Relaxed crystal structures

CaTiO2 (P63/mmc), relaxed in r2SCAN+U:
{"group": "P6_3/mmc", "cell": {"a": 3.074, "c": 10.988}, "sites": [["Ca", "2a", 0, 0, 0], ["Ti", "2d", "1/3", "2/3", 0.75], ["O", "4f", "1/3", "2/3", 0.1325]]}

CaTiO2 (P63/mmc), relaxed in HSE06:
{"group": "P6_3/mmc", "cell": {"a": 3.056, "c": 10.946}, "sites": [["Ca", "2a", 0, 0, 0], ["Ti", "2d", "1/3", "2/3", 0.75], ["O", "4f", "1/3", "2/3", 0.1328]]}
